Relaxed crystal structures

Al3CrO6 (R3), relaxed in r2SCAN:
{"group": "R3", "cell": {"a": 4.821, "c": 13.132}, "sites": [["Cr", "3a", 0, 0, 0.352], ["Al", "3a", 0, 0, 0.15], ["Al", "3a", 0, 0, 0.6514], ["Al", "3a", 0, 0, 0.8535], ["O", "9b", 0.31, -0.0038, 0.2507], ["O", "9b", 0.6934, -0.0142, 0.7535]]}

Al3RhO6 (Pc), relaxed in r2SCAN:
{"group": "Pc", "cell": {"a": 5.222, "b": 4.862, "c": 7.17, "beta": 95.79}, "sites": [["Rh", "2a", 0.304, 0.0032, 0.348], ["Al", "2a", 0.7048, 0.0044, 0.1459], ["Al", "2a", 0.7947, 0.4948, 0.8546], ["Al", "2a", 0.1931, 0.4953, 0.6512], ["O", "2a", 0.4997, 0.6861, 0.2429], ["O", "2a", 0.6669, 0.1558, 0.4066], ["O", "2a", 0.3559, 0.1757, 0.1034], ["O", "2a", 0.9809, 0.2024, 0.741], ["O", "2a", 0.1426, 0.6275, 0.9055], ["O", "2a", 0.8451, 0.6585, 0.5966]]}

CoAl3O6 (P2), relaxed in r2SCAN:
{"group": "P2", "cell": {"a": 5.131, "b": 4.759, "c": 6.997, "beta": 95.89}, "sites": [["Co", "2e", 0.3061, 0, 0.0962], ["Al", "2e", 0.7033, -0.0051, 0.3996], ["Al", "2e", 0.7956, 0.4961, 0.6019], ["Al", "2e", 0.8001, 0.5016, 0.1014], ["O", "1c", 0.5, 0.6919, 0], ["O", "1d", 0.5, 0.3025, 0.5], ["O", "1b", 0, 0.1904, 0.5], ["O", "1a", 0, 0.804, 0], ["O", "2e", 0.655, 0.1542, 0.1543], ["O", "2e", 0.6503, 0.8417, 0.6509], ["O", "2e", 0.153, 0.6502, 0.6534], ["O", "2e", 0.1536, 0.3521, 0.1524]]}

CoAl3O6 (R3), no spin, relaxed in r2SCAN:
{"group": "R3", "cell": {"a": 4.761, "c": 25.982}, "sites": [["Co", "3a", 0, 0, 0.1735], ["Co", "3a", 0, 0, 0.4242], ["Al", "3a", 0, 0, 0.0759], ["Al", "3a", 0, 0, 0.3243], ["Al", "3a", 0, 0, 0.5738], ["Al", "3a", 0, 0, 0.6761], ["Al", "3a", 0, 0, 0.8266], ["Al", "3a", 0, 0, 0.927], ["O", "9b", 0.6985, 0.0081, 0.1253], ["O", "9b", 0.3085, 0.0019, 0.3755], ["O", "9b", 0.6936, -0.001, 0.6262], ["O", "9b", 0.3056, 0.004, 0.8761]]}

CoAl3O6 (Cm), relaxed in r2SCAN:
{"group": "Cm", "cell": {"a": 11.745, "b": 2.915, "c": 5.618, "beta": 103.95}, "sites": [["Co", "2a", 0.3413, 0, 0.6857], ["Al", "2a", 0.6599, 0, 0.334], ["Al", "2a", 0.0927, 0, 0.815], ["Al", "2a", 0.9115, 0, 0.2149], ["O", "2a", 0.1647, 0, 0.1273], ["O", "2a", 0.8376, 0, 0.9019], ["O", "2a", 0.4962, 0, 0.2704], ["O", "2a", 0.5084, 0, 0.7633], ["O", "2a", 0.828, 0, 0.4467], ["O", "2a", 0.1733, 0, 0.5799]]}
